Relaxed point defects in SnIn8Hg2S13Se3 (R3m)

Each is one defect in a periodic cell, named by the atoms that it adds and removes. Nearby atoms may have rearranged, and its site needn't be the most stable one. Unless it was free, the lattice is the bulk crystal's, which may come from another functional.

One interstitial Ag atom (AgHg6In24S39Se9Sn3), relaxed in r2SCAN+rVV10 with the lattice free:
82
Lattice="0 13.3295 0.0028 -11.5519 -33.3238 -0.0069 0 -17.77 12.6209" pbc="T T T"
In -11.508 -24.445 0.73
In -7.675 -17.805 0.735
In -3.842 -11.115 0.733
S -11.513 -35.398 1.576
S -9.448 -25.631 1.579
S -9.735 -18.995 1.576
S -7.675 -15.432 1.597
S -5.901 -12.301 1.582
S -3.837 -8.739 1.581
S -5.615 -5.666 1.579
S -2.014 -5.634 1.595
S -1.784 1.031 1.597
S -11.517 -28.891 1.692
S -3.833 -2.232 1.697
S -7.675 -22.239 1.89
In -11.509 -31.02 3.112
In -9.681 -27.818 3.123
In -5.669 -14.489 3.125
In -1.818 -7.847 3.116
In -3.841 -4.361 3.117
In -1.98 -1.182 3.117
In -7.675 -24.441 3.224
In -9.583 -21.133 3.211
In -5.766 -21.133 3.211
S -3.789 -6.66 4.431
S -0.009 0.004 4.433
S -7.675 -26.715 4.454
S -9.735 -29.923 4.668
S -11.529 -26.832 4.667
S -9.471 -23.267 4.708
S -5.879 -23.267 4.708
S -7.675 -20.169 4.703
S -5.615 -16.594 4.671
S -3.821 -13.503 4.67
S -1.748 -9.931 4.668
S -2.05 -3.266 4.67
Hg -7.675 -17.779 5.547
Hg -3.795 -11.127 5.547
Hg -0.003 -4.462 5.549
In -11.514 -28.888 6.312
In -7.675 -22.243 6.342
In -3.836 -15.558 6.315
Hg -11.526 -33.336 7.026
Hg -3.824 -20.007 7.028
Hg -7.675 -26.673 7.097
S -9.437 -34.51 7.935
S -5.913 -21.18 7.938
S -3.799 -17.609 7.927
S -2.038 -14.568 7.926
S 0.001 -10.944 7.928
S -1.76 -7.904 7.927
S -11.537 -37.775 8.048
S -7.675 -31.125 8.049
S -9.773 -27.881 7.962
S -7.675 -24.259 7.978
S -5.577 -14.551 7.965
S -3.813 -11.116 8.053
In -9.666 -36.615 9.448
In -9.615 -30.085 9.442
In -5.734 -16.755 9.445
In -3.742 -13.317 9.445
In -0.056 -6.653 9.446
In -7.675 -33.293 9.5
In -5.684 -23.285 9.45
In -1.864 -16.698 9.497
In -1.934 -10.033 9.498
S -11.513 -42.217 10.879
S -7.675 -35.573 10.884
S -3.837 -15.558 10.884
Se -9.688 -38.845 10.994
Se -7.675 -28.986 10.992
Se -5.662 -25.515 10.996
Se -11.548 -48.822 11.055
Se -9.646 -32.273 11.061
Se -3.801 -22.163 11.061
Se -5.704 -18.943 11.064
Se -1.967 -18.915 11.061
Se -1.831 -12.25 11.062
Ag -7.675 -26.668 12.111
Sn -7.675 -31.197 12.435
Sn -3.745 -24.408 12.434
Sn -0.053 -4.413 12.438
